Relaxed structures from a DFT study of TaCl5 adsorbed on amorphous Si3N4 with 4.3 NH2 and 4.3 NH per nm²

They can include metastable forms and reference structures, such as a clean host or a free molecule. Learned potentials proposed many of the starting structures, and made any amorphous part.

A slab (Cl5H28N46Si31Ta), relaxed in r2SCAN+rVV10 with the first 39 atoms held:
111
Lattice="10.7284 0 0 0.5929 10.8538 0 0 0 30" pbc="T T F"
H 2.188 4.547 5
H 5.754 2.33 5.18
H 10.494 4.261 5.169
H 3.997 7.335 5.398
H 6.981 8.052 5.417
H 3.483 2.948 5.589
H 6.258 10.457 5.727
H 5.228 4.859 5.786
Si 1.007 4.577 5.898
H 1.956 8.568 6.009
H 10.335 1.802 6.179
N 3.734 6.919 6.282
Si 5.192 1.868 6.478
N 3.711 2.662 6.536
N 8.811 6.255 6.483
H 2.967 10.382 6.474
N 5.474 0.144 6.553
H 8.732 0.884 6.606
H 11.187 8.916 6.608
N 0.959 6.191 6.706
Si 7.428 7.49 6.714
N 8.138 0.096 6.828
Si 4.791 5.75 6.882
Si 2.231 7.385 6.867
N 10.335 8.554 7.019
N 1.193 3.546 7.276
Si 10.277 6.88 7.401
N 3.258 10.443 7.433
Si 10.619 2.415 7.501
N 6.178 6.616 7.522
Si 6.697 0.455 7.707
N 6.376 2.136 7.84
Si 2.889 3.427 7.774
Si 9.291 9.658 7.783
Si 8.696 4.95 7.914
N 7.897 8.588 7.904
N 9.094 3.269 7.985
N 3.942 4.813 8.137
N 2.371 7.853 8.543
N 0.55 1.133 8.544
Si 2.275 0.798 8.612
Si 3.491 9.26 8.629
Si 7.499 3.033 8.819
N 9.791 5.966 8.792
N 7.272 4.74 8.889
N 3.081 2.269 9.002
N 4.985 8.628 9.002
Si 6.644 8.916 9.049
Si 6.42 6.203 9.218
N 7.104 10.535 9.344
N 9.643 10.536 9.312
Si 3.907 5.103 9.824
N 3.44 10.565 9.801
Si 10.544 0.245 9.871
Si 1.952 7.069 10.111
N 7.052 7.582 10.097
N 5.003 6.291 10.233
N 2.281 5.342 10.285
N 7.816 2.46 10.434
Si 10.003 5.761 10.455
Si 8.421 10.37 10.518
Si 3.648 2.463 10.63
N 4.628 3.813 10.639
Si 4.694 7.945 10.621
N 0.973 9.662 10.583
N 10.483 4.123 10.843
N 11.091 7.054 10.773
N 3.03 7.991 11.142
N 4.748 1.284 11.224
N 10.519 1.342 11.233
Si 9.463 2.727 11.188
Si 4.392 10.71 11.258
Si 1.424 4.265 11.417
Si 10.627 8.592 11.421
N 8.953 8.899 11.37
Si 6.437 1.815 11.536
N 8.68 6.029 11.527
N 2.219 2.72 11.589
H 4.846 4.118 11.586
Si 7.901 7.549 11.566
N 5.271 9.281 11.579
Si 2.144 9.363 11.829
N 7.37 0.431 11.912
Si 1.308 1.389 12.224
N 2.947 10.824 12.294
H 6.753 3.888 12.378
H 8.794 5.604 12.44
H 5.73 9.101 12.469
H 7.813 10.713 12.733
N 6.368 3.029 12.771
N 0.85 8.846 12.865
N 9.163 2.832 12.974
N 1.291 4.852 13.023
H 0.827 5.742 13.149
N 7.058 7.718 13.054
H 8.508 2.11 13.283
H 10.097 2.573 13.449
H 8.82 3.702 13.392
H 6.496 6.941 13.389
H 2.151 4.857 13.561
H 0.941 8.22 13.653
N 0.757 1.767 13.826
H 7.611 8.063 13.828
Cl 4.559 5.213 13.883
H 0.507 0.948 14.37
H 1.411 2.323 14.364
Cl 4.088 1.833 14.526
Ta 5.849 3.327 14.701
Cl 7.728 4.889 14.848
Cl 7.276 1.582 15.409
Cl 5.282 3.951 16.88
